Relaxed crystal structures

NiP2 (C2/c), relaxed in PBE:
{"group": "C2/c", "cell": {"a": 6.506, "b": 5.61, "c": 5.628, "beta": 119.45}, "sites": [["Ni", "4c", 0.25, 0.25, 0], ["P", "8f", 0.1958, 0.1148, 0.3331]]}

BeB5P3 (R3m), relaxed in PBE:
{"group": "R3m", "cell": {"a": 6.379, "c": 7.882}, "sites": [["B", "3a", 0, 0, 0], ["B", "3a", 0, 0, 0.2179], ["B", "9b", 0.8414, 0.1586, 0.8988], ["P", "9b", 0.831, 0.169, 0.6389], ["Be", "3a", 0, 0, 0.7868]]}

BP (P63mc), relaxed in PBE:
{"group": "P6_3mc", "cell": {"a": 3.2, "c": 5.305}, "sites": [["B", "2b", "1/3", "2/3", 0], ["P", "2b", "1/3", "2/3", 0.3743]]}

BP (P63mc), relaxed in PBE:
{"group": "P6_3mc", "cell": {"a": 3.208, "c": 10.551}, "sites": [["B", "2a", 0, 0, 0], ["P", "2a", 0, 0, 0.1863], ["B", "2b", "1/3", "2/3", 0.2487], ["P", "2b", "1/3", "2/3", 0.4373]]}
